Relaxed structures from a DFT study of an O vacancy near the interface of amorphous HfO2 on amorphous InGa3Zn2O8

They can include metastable forms and reference structures, such as a clean host or a free molecule. Learned potentials proposed many of the starting structures, and made any amorphous part.

A periodic cell (Ga30Hf40In10O159Zn20, charge +2), relaxed in r2SCAN:
259
Lattice="11 0 0 0 11 0 0 0 25.96" pbc="T T T"
Ga 0.888 4.851 0.092
O 0.71 1.365 0.417
Ga 1.831 9.407 0.491
O 4.244 0.061 0.699
O 4.525 5.746 0.707
O 0.567 8.086 0.849
O 10.298 5.803 0.925
O 3.48 8.511 0.902
Zn 4.773 1.925 1.068
In 9.799 2.469 1.088
O 7.671 10.051 1.258
Zn 7.28 0.933 1.642
O 1.833 5.506 1.599
O 7.14 5.838 1.623
Zn 7.131 8.051 1.59
In 9.771 9.863 1.726
O 1.143 10.387 1.923
Zn 5.648 4.595 2.035
O 9.03 7.753 2.109
Ga 4.51 9.813 2.112
Ga 1.462 1.302 2.164
O 6.265 2.687 2.169
Ga 0.562 6.751 2.225
Ga 8.861 5.686 2.334
In 3.527 6.824 2.31
O 9.35 0.89 2.448
O 3.214 2.064 2.415
O 0.581 3.032 2.384
O 9.024 3.814 2.67
Zn 2.526 3.911 2.677
O 5.35 8.049 2.8
O 5.725 0.101 3.009
O 1.798 7.718 3.243
O 4.129 5.115 3.42
O 3.338 10.084 3.545
O 10.456 5.949 3.562
Zn 7.579 2.916 3.668
Ga 1.485 9.567 3.652
Ga 10.921 4.074 3.807
O 10.401 9.596 3.783
Zn 3.99 0.918 3.875
O 1.191 0.772 4.093
O 7.857 6.231 4.163
Ga 6.354 7.527 4.275
In 9.4 7.81 4.333
O 7.549 8.931 4.306
Ga 6.862 10.596 4.331
In 10.079 0.809 4.448
O 1.685 4.381 4.46
O 7.992 1.028 4.876
O 10.175 2.939 5.044
O 6.513 3.658 5.056
Ga 3.156 5.228 5.083
O 1.302 9.351 5.548
Ga 7.156 5.237 5.624
O 3.386 7.026 5.631
O 6.019 6.696 5.839
O 3.885 1.258 5.86
O 6.165 10.66 6.01
In 1.764 0.717 6.115
Zn 5.014 2.976 6.225
O 9.711 7.735 6.395
Ga 2.417 8.278 6.447
O 10.629 0.23 6.525
O 3.991 4.532 6.559
Ga 7.505 0.977 6.731
Ga 10.551 3.274 6.812
Zn 10.69 9.292 6.771
Ga 4.688 10.871 7.006
Zn 4.637 6.354 7.084
O 1.106 2.34 7.271
O 7.963 5.145 7.279
O 2.974 10.134 7.276
O 10.624 4.969 7.379
O 6.311 2.189 7.467
O 9.12 2.235 7.566
Ga 8.938 6.701 7.716
O 8.305 10.693 7.849
O 1.883 7.553 8.03
Ga 9.906 0.589 8.3
O 7.395 7.644 8.311
Zn 0.83 5.886 8.423
In 7.74 3.515 8.64
O 5.585 10.511 8.574
O 0.277 9.811 8.681
Ga 7.305 9.431 8.838
Zn 1.813 2.574 8.964
O 4.446 6.42 8.979
Ga 2.156 10.023 9.013
O 3.825 2.784 9.124
Zn 5.495 1.472 9.232
O 10.133 6.879 9.221
Ga 4.192 4.542 9.579
Ga 2.802 7.278 9.703
O 6.123 4.542 9.793
O 2.257 5.428 9.78
O 2.009 0.626 9.851
O 3.444 9.03 9.859
O 7.216 1.957 10.008
In 6.353 6.713 10.03
O 9.929 1.028 10.105
Ga 10.613 8.693 10.084
O 8.883 9.363 10.176
O 8.872 4.116 10.413
O 6.378 8.911 10.463
Ga 9.517 5.84 10.707
O 1.202 7.827 10.683
O 1.314 2.995 10.768
Ga 4.827 9.907 10.82
O 4.878 0.732 10.918
Ga 8.293 0.874 11.04
Zn 0.557 0.472 11.146
In 3.258 1.923 11.224
O 8.111 6.848 11.184
Zn 7.131 3.483 11.458
O 3.725 4.112 11.477
Ga 1.818 4.707 11.552
O 10.929 5.197 11.693
Ga 7.91 8.791 11.713
O 5.08 6.738 11.759
O 0.06 9.656 11.902
In 10.143 3.12 12.01
O 7.668 10.657 12.257
O 8.238 2.108 12.48
Ga 4.82 5.153 12.543
O 4.565 9.404 12.532
Ga 1.059 8.065 12.556
O 10.928 1.341 12.792
O 2.086 6.325 12.838
O 2.697 0.866 12.911
O 6.28 4.164 12.984
Zn 5.685 8.013 13.224
O 1.41 3.742 13.278
O 10.525 7.344 13.377
O 7.577 8.204 13.404
Zn 10.308 10.474 13.464
Zn 3.409 10.204 13.709
O 9.756 4.131 13.85
Hf 0.238 5.499 13.891
Hf 7.352 0.814 14.095
Hf 1.507 1.933 14.108
O 2.044 8.616 14.1
O 4.294 5.246 14.343
Zn 8.875 7.379 14.564
O 5.664 2.039 14.701
Hf 3.143 6.924 14.732
O 8.887 10.693 14.744
Hf 5.765 4.029 15.036
O 4.894 7.915 14.992
O 0.538 10.885 15.037
O 8.394 2.144 15.339
O 6.078 10.624 15.267
O 1.653 5.636 15.386
O 2.958 2.399 15.497
O 7.364 5.061 15.591
O 10.07 5.934 15.619
O 3.257 10.565 15.583
O 0.284 2.31 15.7
Hf 9.159 4.049 15.849
Hf 9.906 0.879 16.09
Hf 4.572 0.984 16.126
O 7.915 7.845 16.189
Hf 1.495 9.493 16.184
Hf 6.15 8.877 16.424
O 2.648 7.686 16.609
O 10.954 8.109 16.687
O 5.394 4.006 17.013
Hf 1.804 3.02 17.145
O 10.963 4.149 17.109
Hf 0.687 6.227 17.097
O 10.173 10.402 17.463
O 5.949 1.26 17.588
O 5.461 7.23 17.572
O 8.438 4.303 17.748
Hf 9.123 8.518 17.734
Hf 6.862 5.676 17.778
O 3.49 1.91 17.888
O 9.502 1.865 17.861
O 4.928 9.771 17.899
O 7.5 9.752 17.852
O 2.129 10.073 17.93
O 2.197 4.841 18.021
Hf 3.669 8.12 18.423
O 1.033 1.771 18.522
O 8.246 6.88 18.695
Hf 5.277 2.893 18.772
Hf 10.047 3.676 18.926
O 10.756 5.793 18.928
O 1.647 7.531 18.988
Hf 10.09 0.445 19.218
Hf 6.414 10.986 19.179
Hf 2.687 0.519 19.304
O 6.09 4.812 19.406
O 10.136 8.48 19.531
O 3.832 6.495 19.669
O 6.914 2.139 19.779
Hf 1.79 5.641 19.922
O 4.64 0.966 19.977
O 3.267 9.453 20.091
O 8.369 10.841 20.08
O 0.776 10.835 20.196
O 0.748 3.906 20.315
O 8.88 4.565 20.317
O 9.871 2.098 20.436
O 4.191 3.483 20.411
Hf 9.47 6.543 20.448
Hf 0.969 8.809 20.497
O 6.141 9.775 20.876
O 2.389 1.612 21.114
Hf 4.753 5.366 21.149
Hf 7.592 3.295 21.265
O 0.408 6.822 21.277
O 8.052 7.724 21.305
Hf 0.579 2.278 21.496
O 2.669 5.626 21.749
Hf 4.387 9.088 21.837
Hf 8.095 9.67 21.757
O 10.268 9.475 21.914
Hf 4.232 2.038 21.958
O 6.646 4.953 21.971
O 5.285 7.221 22.006
O 2.274 8.484 22.144
O 4.285 0.001 22.521
O 6.237 2.18 22.514
O 9.134 5.789 22.537
O 8.715 2.807 22.894
O 4.258 3.992 22.878
Hf 7.232 6.736 22.931
O 0.53 3.467 23.1
Hf 1.627 6.807 23.052
O 0.436 0.941 23.21
O 7.099 8.797 23.407
O 8.677 10.773 23.467
Hf 10.669 10.164 23.705
Hf 9.717 4.342 23.779
O 3.204 1.747 24
O 0.337 8.234 24.001
O 4.23 8.964 24
Hf 7.114 2.281 24.4
O 5.767 5.996 24.423
O 3.071 6.364 24.424
O 0.285 5.815 24.488
Hf 3.968 10.916 24.546
Hf 1.302 2.145 24.648
O 6.096 0.374 24.724
Hf 4.138 4.484 24.75
O 8.391 6.843 24.784
O 1.941 10.37 24.92
O 8.057 4.037 24.965
Hf 7.497 9.977 25.066
Hf 4.617 7.485 25.275
O 5.435 3.051 25.449
Hf 10.181 7.387 25.416
O 10.689 3.482 25.479
O 2.348 3.803 25.461
O 9.631 9.487 25.512
Zn 7.193 5.55 25.715
O 8.251 1.425 25.89
O 6.243 8.463 25.886

A periodic cell (Ga30Hf40In10O159Zn20), relaxed in r2SCAN:
259
Lattice="11 0 0 0 11 0 0 0 25.96" pbc="T T T"
Ga 0.843 4.856 0.195
O 0.578 1.35 0.414
O 4.199 0.013 0.639
Ga 1.781 9.386 0.57
O 4.435 5.721 0.72
O 0.526 8.053 0.783
O 10.228 5.843 0.948
Zn 4.688 1.905 0.984
O 3.408 8.463 0.987
In 9.71 2.467 1.135
O 7.723 9.977 1.255
O 7.106 5.908 1.647
Zn 7.12 8.033 1.605
Zn 7.25 0.887 1.678
O 1.767 5.526 1.716
In 9.771 9.891 1.825
O 0.985 10.389 1.939
Zn 5.556 4.623 1.989
O 6.139 2.688 2.111
Ga 4.459 9.777 2.064
Ga 1.348 1.317 2.179
O 3.095 2.049 2.192
Ga 0.447 6.795 2.247
O 9.033 7.785 2.289
O 0.489 3.061 2.389
Ga 8.825 5.702 2.41
O 9.203 0.921 2.568
O 8.865 3.828 2.57
Zn 2.57 3.858 2.732
In 3.387 6.83 2.686
O 5.762 0.044 2.841
O 5.295 8.01 2.815
O 1.588 7.892 3.178
O 4.178 4.932 3.413
O 3.29 10.179 3.439
Zn 7.402 3.108 3.545
O 10.415 5.894 3.612
Zn 4.037 0.984 3.735
Ga 1.425 9.701 3.771
Ga 0.014 4.092 3.883
O 10.335 9.671 3.947
O 1.071 0.786 4.09
O 7.804 6.223 4.233
Ga 6.277 7.452 4.274
Ga 6.712 10.567 4.321
O 1.756 4.269 4.536
In 9.328 7.881 4.461
O 7.374 8.897 4.542
In 9.951 0.808 4.631
O 3.224 6.804 4.963
O 10.118 2.995 5.064
O 6.52 3.627 5.098
O 7.919 0.659 5.213
O 3.601 2.103 5.173
Ga 3.322 4.994 5.221
O 5.461 0.008 5.63
O 1.599 9.345 5.616
Ga 7.065 5.227 5.699
O 5.829 6.625 5.831
In 1.904 1.239 6.016
Zn 5.064 2.79 6.153
Ga 2.868 8.096 6.178
O 9.753 7.919 6.481
O 10.803 0.353 6.637
Ga 4.417 9.91 6.716
Ga 10.522 3.478 6.801
O 4.114 4.467 6.813
Zn 0.072 9.323 6.797
Ga 6.961 0.39 6.878
O 1.177 2.769 7.233
O 8.058 5.079 7.217
O 10.651 5.254 7.161
O 3.1 0.103 7.411
Zn 5.661 7.679 7.414
O 6.298 2.024 7.493
Ga 9.208 6.551 7.616
O 2.047 7.475 7.749
O 9.34 2.495 7.808
O 6.023 9.793 7.803
O 8.332 10.756 8.006
Ga 9.879 0.763 8.237
Zn 0.998 5.912 8.264
O 7.538 7.461 8.285
In 7.696 3.479 8.615
Ga 4.209 4.707 8.701
O 0.5 9.768 8.717
O 4.615 6.726 8.809
Ga 7.63 9.238 8.862
Ga 2.282 10.371 8.894
Zn 1.747 2.662 8.989
Zn 5.345 1.7 9.132
O 3.751 2.908 9.157
O 10.278 6.829 9.235
O 6.02 4.575 9.424
Ga 2.918 7.407 9.433
O 2.459 5.464 9.578
O 3.532 9.194 9.595
O 1.933 0.799 9.962
Ga 10.831 8.625 10.038
O 9.883 0.97 10.111
O 7.105 2.044 10.104
In 6.375 6.573 10.088
O 9.052 9.203 10.194
O 6.467 8.887 10.385
O 8.863 4.129 10.465
O 4.781 0.607 10.552
O 1.434 7.789 10.642
O 1.147 3.158 10.736
Ga 9.565 5.839 10.693
Ga 4.876 9.815 10.766
Ga 8.25 0.908 11.011
Zn 0.483 0.392 11.125
In 3.313 1.971 11.182
O 8.129 6.803 11.196
Ga 1.881 4.805 11.386
Zn 7.281 3.482 11.565
O 3.562 3.995 11.703
O 0.008 5.313 11.694
Ga 7.973 8.758 11.692
O 5.137 6.67 11.799
O 0.173 9.575 11.888
In 10.294 3.102 11.993
O 7.657 10.639 12.201
O 8.346 2.06 12.511
Ga 4.755 5.064 12.501
Ga 1.189 8.011 12.521
O 4.624 9.362 12.477
O 0.025 1.267 12.816
O 2.156 6.293 12.841
O 2.893 0.921 12.922
O 6.256 4.124 12.964
Zn 5.749 7.958 13.216
O 1.315 3.686 13.331
O 10.637 7.38 13.423
O 7.64 8.209 13.391
Zn 10.417 10.382 13.466
Zn 3.491 10.194 13.676
O 9.732 4.157 13.804
Hf 0.279 5.476 13.866
Hf 7.434 0.773 14.083
Hf 1.6 1.91 14.089
O 2.155 8.6 14.08
O 4.333 5.236 14.354
Zn 8.969 7.427 14.551
O 5.753 2.006 14.693
Hf 3.199 6.891 14.732
O 8.959 10.654 14.716
Hf 5.759 3.997 15.03
O 4.948 7.905 14.978
O 0.571 10.781 15.052
O 8.485 2.107 15.336
O 6.14 10.593 15.274
O 1.682 5.631 15.377
O 3.063 2.431 15.49
O 7.351 5.036 15.583
O 10.089 5.923 15.608
O 3.319 10.563 15.558
O 0.425 2.187 15.741
Hf 9.149 4.057 15.805
Hf 9.971 0.835 16.093
Hf 4.623 0.981 16.109
O 7.964 7.858 16.159
Hf 1.578 9.438 16.166
Hf 6.181 8.844 16.431
O 2.714 7.652 16.616
O 0.003 8.088 16.699
O 5.419 3.942 17.022
Hf 1.845 2.983 17.138
O 10.966 4.1 17.061
Hf 0.688 6.183 17.078
O 10.145 10.367 17.486
O 5.965 1.206 17.605
O 5.489 7.173 17.563
O 8.451 4.26 17.725
Hf 9.145 8.48 17.738
Hf 6.858 5.611 17.8
O 9.537 1.822 17.869
O 3.51 1.865 17.881
O 4.957 9.703 17.93
O 7.509 9.689 17.89
O 2.166 10.067 17.906
O 2.189 4.815 18.016
Hf 3.693 8.073 18.445
O 1.065 1.769 18.544
O 8.243 6.835 18.688
Hf 5.281 2.836 18.797
Hf 10.062 3.638 18.904
O 10.753 5.757 18.908
O 1.66 7.51 18.997
Hf 10.078 0.407 19.241
Hf 6.407 10.928 19.203
Hf 2.683 0.494 19.309
O 6.1 4.75 19.428
O 10.134 8.433 19.543
O 3.838 6.434 19.665
O 6.919 2.096 19.795
Hf 1.781 5.616 19.919
O 4.632 0.933 19.984
O 3.268 9.412 20.102
O 8.358 10.808 20.096
O 0.783 10.783 20.169
O 0.738 3.891 20.326
O 8.879 4.523 20.299
O 9.879 2.067 20.445
O 4.185 3.442 20.426
Hf 9.454 6.505 20.453
Hf 0.967 8.771 20.51
O 6.13 9.747 20.909
O 2.365 1.59 21.126
Hf 4.73 5.323 21.183
Hf 7.582 3.277 21.275
O 0.394 6.783 21.269
O 8.049 7.693 21.321
Hf 0.564 2.277 21.526
O 2.651 5.599 21.748
Hf 8.093 9.642 21.782
Hf 4.367 9.05 21.875
O 10.257 9.49 21.913
Hf 4.199 2.014 21.997
O 6.626 4.922 21.993
O 5.276 7.187 22.001
O 2.266 8.441 22.148
O 6.21 2.156 22.505
O 9.114 5.755 22.536
O 4.241 10.971 22.527
O 8.692 2.798 22.908
O 4.22 3.974 22.897
Hf 7.201 6.713 22.959
O 0.484 3.469 23.125
Hf 1.602 6.766 23.069
O 0.413 0.944 23.233
O 7.107 8.766 23.431
O 8.653 10.772 23.471
Hf 10.654 10.157 23.729
Hf 9.674 4.338 23.827
O 0.292 8.203 23.931
O 3.137 1.717 24.019
O 4.203 8.912 24.03
Hf 7.071 2.238 24.404
O 3.053 6.361 24.415
O 0.275 5.794 24.518
O 5.734 5.998 24.46
Hf 3.89 10.86 24.553
O 6.061 0.342 24.708
Hf 1.242 2.167 24.691
Hf 4.098 4.489 24.783
O 8.366 6.779 24.789
O 8.002 3.998 24.985
O 1.873 10.31 24.954
Hf 7.478 9.967 25.088
O 5.393 3.022 25.398
Hf 4.549 7.45 25.405
Hf 10.166 7.385 25.376
O 10.637 3.505 25.53
O 2.295 3.82 25.486
O 9.612 9.459 25.488
Zn 7.164 5.516 25.753
O 8.192 1.374 25.91
O 6.186 8.476 25.916

A periodic cell (Ga30Hf40In10O159Zn20), relaxed in r2SCAN:
259
Lattice="11 0 0 0 11 0 0 0 25.96" pbc="T T T"
Ga 0.875 4.832 0.173
O 0.632 1.323 0.41
Ga 1.837 9.373 0.545
O 4.249 0.029 0.643
O 4.517 5.744 0.769
O 0.627 8.006 0.81
O 3.487 8.479 0.95
Zn 4.759 1.916 1.029
O 10.291 5.801 0.958
In 9.757 2.456 1.129
O 7.735 10.006 1.248
Zn 7.179 8.036 1.592
Zn 7.275 0.897 1.664
O 1.836 5.487 1.674
O 7.154 5.861 1.671
In 9.799 9.895 1.809
O 1.062 10.356 1.934
Zn 5.651 4.579 2.131
Ga 4.506 9.797 2.074
Ga 1.408 1.292 2.174
O 3.152 2.054 2.215
O 6.25 2.672 2.175
O 9.09 7.788 2.182
Ga 0.577 6.766 2.266
O 0.541 3.039 2.363
Ga 8.883 5.699 2.401
In 3.525 6.782 2.489
O 9.27 0.916 2.556
Zn 2.553 3.85 2.722
O 8.994 3.817 2.675
O 5.36 8.032 2.815
O 5.775 0.07 2.863
O 1.787 7.801 3.231
O 4.138 4.974 3.473
O 3.339 10.188 3.453
O 10.494 5.931 3.596
Zn 7.592 2.868 3.691
Ga 1.506 9.664 3.75
Zn 4.067 0.996 3.77
Ga 10.923 4.048 3.823
O 10.424 9.645 3.898
O 1.129 0.797 4.083
O 7.938 6.267 4.181
Ga 6.415 7.534 4.248
Ga 6.775 10.599 4.311
In 9.45 7.859 4.426
O 7.542 8.968 4.4
O 1.685 4.236 4.514
In 10.014 0.799 4.624
O 6.534 3.727 5.003
O 7.897 0.898 5.059
O 10.1 2.989 5.083
O 3.666 2.118 5.223
Ga 3.19 4.941 5.232
O 3.317 6.766 5.418
Ga 7.222 5.253 5.633
O 1.556 9.384 5.612
O 5.6 10.838 5.713
O 6.077 6.704 5.795
In 1.945 1.222 6.04
Zn 5.112 2.941 6.134
Ga 2.794 8.263 6.333
O 9.787 7.907 6.456
O 10.829 0.38 6.609
Ga 10.534 3.485 6.82
Zn 0.011 9.357 6.811
Ga 6.995 0.537 6.858
O 4.126 4.574 6.878
Zn 4.655 6.611 6.971
Ga 4.553 9.867 6.98
O 1.203 2.782 7.233
O 8.04 5.106 7.248
O 10.613 5.263 7.186
O 3.082 0.082 7.451
O 6.313 2.156 7.456
Ga 9.14 6.631 7.652
O 9.338 2.479 7.801
O 8.395 10.68 7.783
O 1.94 7.576 7.866
Ga 9.873 0.737 8.229
O 5.931 10.372 8.185
Zn 0.922 5.952 8.306
O 7.551 7.54 8.294
In 7.686 3.489 8.614
O 0.411 9.842 8.731
Ga 7.502 9.314 8.809
Ga 4.147 4.593 8.948
O 4.472 6.6 8.87
Ga 2.23 10.354 8.921
Zn 1.69 2.616 9.017
Zn 5.364 1.459 9.06
O 3.732 2.792 9.143
O 10.239 6.876 9.262
O 6.012 4.565 9.533
Ga 2.829 7.399 9.53
O 2.337 5.441 9.634
O 3.492 9.181 9.622
O 1.919 0.775 10.009
O 7.097 1.981 10.035
In 6.363 6.656 9.952
O 9.85 0.979 10.105
Ga 10.732 8.682 10.05
O 8.956 9.303 10.178
O 6.402 8.881 10.393
O 8.824 4.139 10.454
O 4.801 0.617 10.668
Ga 9.516 5.857 10.701
O 1.35 7.849 10.674
O 1.096 3.123 10.758
Ga 4.832 9.817 10.792
Ga 8.216 0.882 11.008
Zn 0.443 0.431 11.154
In 3.325 1.963 11.189
O 8.085 6.829 11.178
Ga 1.821 4.766 11.44
Zn 7.169 3.461 11.475
O 3.579 4.033 11.591
O 10.947 5.304 11.709
O 5.134 6.686 11.73
Ga 7.911 8.762 11.672
O 0.09 9.609 11.903
In 10.205 3.11 11.968
O 7.598 10.648 12.222
Ga 4.763 5.091 12.448
O 8.286 2.076 12.482
Ga 1.13 8.049 12.542
O 4.525 9.322 12.487
O 10.988 1.313 12.848
O 2.11 6.332 12.842
O 2.867 0.954 12.949
O 6.226 4.108 12.943
Zn 5.703 7.941 13.187
O 1.371 3.756 13.3
O 10.586 7.393 13.433
O 7.588 8.221 13.383
Zn 10.363 10.41 13.482
Zn 3.456 10.217 13.692
O 9.756 4.126 13.824
Hf 0.249 5.5 13.87
Hf 7.398 0.79 14.075
Hf 1.582 1.98 14.073
O 2.105 8.619 14.103
O 4.308 5.255 14.302
Zn 8.922 7.451 14.537
O 5.726 2.02 14.691
Hf 3.171 6.905 14.715
O 8.908 10.662 14.731
Hf 5.726 4.014 15.005
O 4.926 7.908 14.973
O 0.514 10.756 15.07
O 8.469 2.118 15.33
O 6.102 10.608 15.272
O 1.665 5.64 15.375
O 3.05 2.461 15.497
O 7.329 5.04 15.568
O 10.071 5.927 15.614
O 3.285 10.585 15.573
O 0.427 2.177 15.742
Hf 9.128 4.063 15.804
Hf 9.948 0.838 16.089
Hf 4.605 0.994 16.111
O 7.945 7.859 16.163
Hf 1.552 9.442 16.172
Hf 6.162 8.853 16.416
O 2.696 7.654 16.615
O 10.985 8.087 16.715
O 5.407 3.946 17.009
Hf 1.834 2.979 17.145
O 10.959 4.098 17.06
Hf 0.68 6.185 17.078
O 10.123 10.373 17.492
O 5.958 1.212 17.605
O 5.476 7.183 17.557
O 8.438 4.267 17.724
Hf 9.132 8.484 17.742
Hf 6.849 5.624 17.784
O 9.531 1.832 17.868
O 3.501 1.867 17.89
O 4.944 9.711 17.926
O 7.493 9.694 17.887
O 2.151 10.057 17.924
O 2.185 4.814 18.019
Hf 3.685 8.079 18.434
O 1.052 1.757 18.557
O 8.241 6.837 18.685
Hf 5.284 2.845 18.787
Hf 10.054 3.643 18.9
O 10.755 5.754 18.912
O 1.659 7.505 19.004
Hf 10.091 0.419 19.235
Hf 6.413 10.933 19.201
Hf 2.684 0.487 19.314
O 6.085 4.769 19.411
O 10.136 8.43 19.547
O 3.842 6.448 19.673
O 6.922 2.101 19.792
Hf 1.788 5.613 19.922
O 4.638 0.931 19.987
O 3.271 9.413 20.107
O 8.373 10.806 20.098
O 0.782 10.787 20.19
O 0.739 3.888 20.325
O 8.871 4.527 20.29
O 4.196 3.443 20.427
Hf 9.466 6.501 20.446
O 9.866 2.076 20.452
Hf 0.971 8.768 20.515
O 6.149 9.741 20.91
O 2.376 1.591 21.129
Hf 4.75 5.327 21.17
Hf 7.609 3.259 21.278
O 0.408 6.778 21.279
O 8.055 7.682 21.314
Hf 0.569 2.272 21.519
O 2.667 5.59 21.752
Hf 8.12 9.628 21.777
Hf 4.385 9.047 21.862
O 10.282 9.454 21.926
Hf 4.219 2.006 21.984
O 6.646 4.913 21.982
O 5.295 7.181 22.017
O 2.278 8.437 22.16
O 6.231 2.152 22.512
O 9.133 5.741 22.522
O 4.266 10.966 22.521
O 8.71 2.794 22.923
O 4.247 3.966 22.902
Hf 7.237 6.695 22.954
O 0.5 3.456 23.122
Hf 1.625 6.759 23.075
O 0.44 0.925 23.229
O 7.156 8.747 23.436
O 8.696 10.752 23.476
Hf 10.691 10.135 23.734
Hf 9.696 4.345 23.835
O 3.174 1.712 24.013
O 0.322 8.186 23.975
O 4.249 8.921 24.021
Hf 7.105 2.24 24.405
O 3.087 6.35 24.429
O 0.296 5.783 24.521
O 5.769 5.969 24.464
Hf 3.937 10.871 24.552
O 6.103 0.337 24.701
Hf 1.272 2.146 24.679
Hf 4.133 4.472 24.777
O 8.421 6.734 24.79
O 1.923 10.302 24.939
O 8.036 3.991 25.003
Hf 7.52 9.967 25.085
O 5.431 3.021 25.426
Hf 10.196 7.37 25.433
Hf 4.612 7.455 25.356
O 10.671 3.476 25.519
O 2.33 3.802 25.47
O 9.661 9.453 25.518
Zn 7.184 5.504 25.773
O 8.237 1.377 25.903
O 6.26 8.443 25.897
